Relaxed point defects in InAlO3 (Pna21)

Each is one defect in a periodic cell, named by the atoms that it adds and removes. Nearby atoms may have rearranged, and its site needn't be the most stable one. Unless it was free, the lattice is the bulk crystal's, which may come from another functional.

One interstitial H atom (Al16HIn16O48, charge +1), loosely relaxed in r2SCAN:
81
Lattice="-10.3715 0 0 -5.1857 -9.0107 0 -5.1857 0 9.6608" pbc="T T T"
In -9.357 -3.089 0.128
In -4.14 -3.096 0.083
In -6.738 -1.4 0.077
In -1.562 -1.388 0.072
O -12.641 -3.068 1.228
O -7.478 -3.135 1.175
O -4.899 -1.451 1.234
O -10.086 -1.408 1.239
O -10.523 -7.303 1.401
O -5.361 -7.265 1.38
O -13.12 -6.237 1.395
O -7.944 -6.227 1.351
O -10.409 -4.491 1.38
O -5.242 -4.466 1.421
O -7.861 -0.036 1.406
O -2.679 -0.033 1.423
Al -12.157 -7.612 1.985
Al -6.984 -7.601 1.991
Al -14.749 -5.916 1.988
Al -9.568 -5.933 1.995
Al -11.487 -3.152 2.71
Al -6.284 -3.176 2.679
Al -8.892 -1.308 2.696
Al -3.711 -1.325 2.703
O -9.833 -2.761 3.398
O -4.649 -2.772 3.418
O -12.448 -1.743 3.449
O -7.24 -1.734 3.375
O -12.169 -7.641 3.741
O -14.778 -5.884 3.741
O -9.573 -5.885 3.749
O -7.013 -4.412 3.718
O -9.609 -0.078 3.744
O -6.983 -7.635 3.757
O -12.178 -4.403 3.753
O -4.416 -0.089 3.752
In -13.961 -3.996 4.738
In -8.758 -3.96 4.749
In -11.355 -0.531 4.748
In -6.172 -0.546 4.762
In -13.981 -7.605 4.882
In -8.816 -7.622 4.927
In -11.397 -5.908 4.907
In -6.234 -5.896 4.892
O -13.26 -5.951 6.035
O -10.667 -7.562 6.066
O -8.058 -5.973 6.07
O -18.025 -9.008 6.238
O -12.884 -8.974 6.23
O -15.771 -7.438 6.152
O -15.487 -4.539 6.228
O -10.262 -4.53 6.226
O -7.608 -2.77 6.212
O -10.213 -1.712 6.21
O -5.005 -1.724 6.218
O -12.844 -2.903 6.382
Al -11.119 -3.097 6.825
Al -5.978 -3.091 6.818
Al -13.757 -1.406 6.837
Al -8.572 -1.4 6.813
Al -14.559 -5.966 7.403
Al -11.872 -7.661 7.518
Al -9.268 -5.839 7.52
Al -17.053 -7.65 7.555
H -13.358 -3.932 7.622
O -18.716 -7.294 8.238
O -13.529 -7.26 8.243
O -10.936 -6.207 8.228
O -16.119 -6.214 8.307
O -13.701 -4.531 8.345
O -16.333 -8.908 8.576
O -11.157 -8.894 8.576
O -8.559 -4.599 8.574
O -16.311 -3.119 8.579
O -11.146 -3.141 8.579
O -13.751 -1.402 8.594
O -8.563 -1.376 8.573
In -19.769 -8.478 9.609
In -14.576 -8.48 9.602
In -17.185 -5.012 9.626
In -11.94 -5.045 9.629

One interstitial H atom (Al16HIn16O48, charge -1), loosely relaxed in r2SCAN:
81
Lattice="-10.3715 0 0 -5.1857 -9.0107 0 -5.1857 0 9.6608" pbc="T T T"
In -11.917 -5.106 0.03
In -4.13 -3.225 0.049
In -9.327 -3.032 0.038
In -1.633 -1.404 0.08
In -6.682 -1.336 0.166
O -10.65 -6.845 1.217
O -12.689 -3.109 1.214
O -7.495 -3.084 1.184
O -13.203 -6.401 1.301
H -10.964 -8.97 1.38
O -5.43 -7.381 1.396
O -7.966 -6.239 1.353
O -5.263 -4.603 1.389
O -10.381 -4.309 1.436
O -10.271 -1.605 1.368
O -8.106 -0.08 1.403
O -2.849 -0.036 1.38
O -4.999 -1.958 1.452
Al -12.095 -7.752 1.89
Al -7.069 -7.646 1.967
Al -14.788 -6.038 1.97
Al -9.534 -5.747 1.991
Al -11.375 -3.067 2.611
Al -6.169 -3.106 2.609
Al -3.729 -1.427 2.74
Al -8.902 -1.327 2.693
O -12.406 -1.696 3.371
O -7.219 -1.708 3.364
O -9.795 -2.737 3.524
O -4.633 -2.796 3.635
O -12.146 -7.651 3.683
O -7.024 -7.635 3.718
O -14.74 -5.924 3.723
O -9.54 -5.872 3.732
O -12.113 -4.356 3.687
O -6.967 -4.366 3.671
O -4.416 -0.111 3.727
O -9.595 -0.087 3.754
In -11.375 -5.898 4.82
In -6.207 -5.884 4.83
In -13.863 -4.032 4.78
In -8.695 -3.959 4.775
In -6.165 -0.571 4.755
In -11.339 -0.539 4.752
In -13.962 -7.615 4.882
In -8.815 -7.621 4.893
O -15.851 -7.548 6
O -10.67 -7.53 6.044
O -13.234 -5.919 6.015
O -8.055 -5.924 6.001
O -18.06 -8.995 6.189
O -12.871 -8.976 6.239
O -15.466 -4.534 6.228
O -10.27 -4.535 6.239
O -12.782 -2.778 6.234
O -7.598 -2.749 6.236
O -10.201 -1.708 6.231
O -5.021 -1.681 6.282
Al -11.145 -3.088 6.819
Al -5.964 -3.09 6.825
Al -13.741 -1.404 6.832
Al -8.584 -1.39 6.853
Al -17.049 -7.667 7.451
Al -11.861 -7.657 7.512
Al -14.473 -5.805 7.475
Al -9.258 -5.832 7.476
O -18.72 -7.313 8.125
O -13.525 -7.251 8.193
O -16.109 -6.241 8.186
O -10.898 -6.233 8.259
O -16.337 -8.92 8.481
O -8.464 -4.658 8.541
O -11.189 -8.904 8.591
O -13.766 -4.589 8.552
O -16.342 -3.119 8.576
O -11.143 -3.125 8.571
O -8.638 -1.379 8.613
O -13.727 -1.334 8.594
In -19.784 -8.396 9.545
In -14.697 -8.27 9.606
In -12.006 -5 9.593

One interstitial H atom (Al16HIn16O48, atomic moments summing to 0.7 μB), loosely relaxed in r2SCAN:
81
Lattice="-10.3715 0 0 -5.1857 -9.0107 0 -5.1857 0 9.6608" pbc="T T T"
In -9.36 -3.108 0.092
In -4.139 -3.107 0.051
In -6.748 -1.418 0.064
In -1.562 -1.378 0.068
O -7.491 -3.108 1.199
O -10.078 -1.43 1.22
O -4.904 -1.437 1.191
O -10.547 -7.285 1.363
O -5.338 -7.287 1.374
O -13.12 -6.236 1.39
O -7.884 -6.184 1.446
O -5.249 -4.476 1.396
O -2.43 -2.853 1.354
O -7.858 -0.039 1.391
O -2.664 -0.001 1.387
O -10.587 -4.407 1.456
Al -9.588 -5.876 1.909
Al -12.163 -7.618 1.979
Al -6.967 -7.595 1.992
Al -14.753 -5.917 1.983
Al -3.629 -1.404 2.627
Al -6.281 -3.186 2.677
Al -11.495 -3.138 2.724
Al -8.882 -1.338 2.684
O -9.815 -2.777 3.403
O -4.638 -2.789 3.393
O -7.229 -1.741 3.375
O -12.392 -1.707 3.489
O -12.161 -7.647 3.73
O -6.981 -7.636 3.744
O -14.771 -5.893 3.739
O -9.598 -5.879 3.687
O -6.984 -4.407 3.749
O -9.588 -0.093 3.717
O -4.383 -0.144 3.692
O -12.203 -4.393 3.758
In -8.757 -3.994 4.742
In -6.136 -0.564 4.727
In -8.827 -7.626 4.841
In -13.957 -3.964 4.766
In -11.329 -0.501 4.789
In -13.976 -7.626 4.877
In -11.398 -5.904 4.879
In -6.221 -5.92 4.902
O -15.837 -7.606 6.028
O -10.655 -7.565 6.034
O -13.253 -5.974 6.04
O -8.086 -5.979 6.03
O -18.083 -8.98 6.242
O -12.86 -9.006 6.2
O -15.469 -4.548 6.231
O -10.28 -4.54 6.221
O -12.804 -2.801 6.239
O -7.613 -2.808 6.216
O -5.022 -1.75 6.22
O -10.199 -1.731 6.213
Al -11.161 -3.103 6.803
Al -5.988 -3.116 6.828
Al -13.762 -1.421 6.814
Al -8.561 -1.421 6.796
Al -17.081 -7.719 7.478
Al -11.858 -7.686 7.491
Al -14.468 -5.893 7.455
Al -9.271 -5.857 7.502
O -16.141 -6.26 8.137
O -18.702 -7.291 8.242
O -13.52 -7.314 8.209
O -10.929 -6.235 8.218
O -16.348 -8.93 8.548
O -11.135 -8.923 8.54
O -13.747 -4.618 8.524
O -8.543 -4.629 8.578
O -16.368 -3.158 8.598
O -11.15 -3.15 8.562
O -13.757 -1.406 8.573
O -8.552 -1.385 8.551
In -19.762 -8.492 9.592
In -14.591 -8.503 9.586
H -14.568 -5.546 9.624
In -17.152 -5.135 9.559
In -11.959 -5.044 9.599
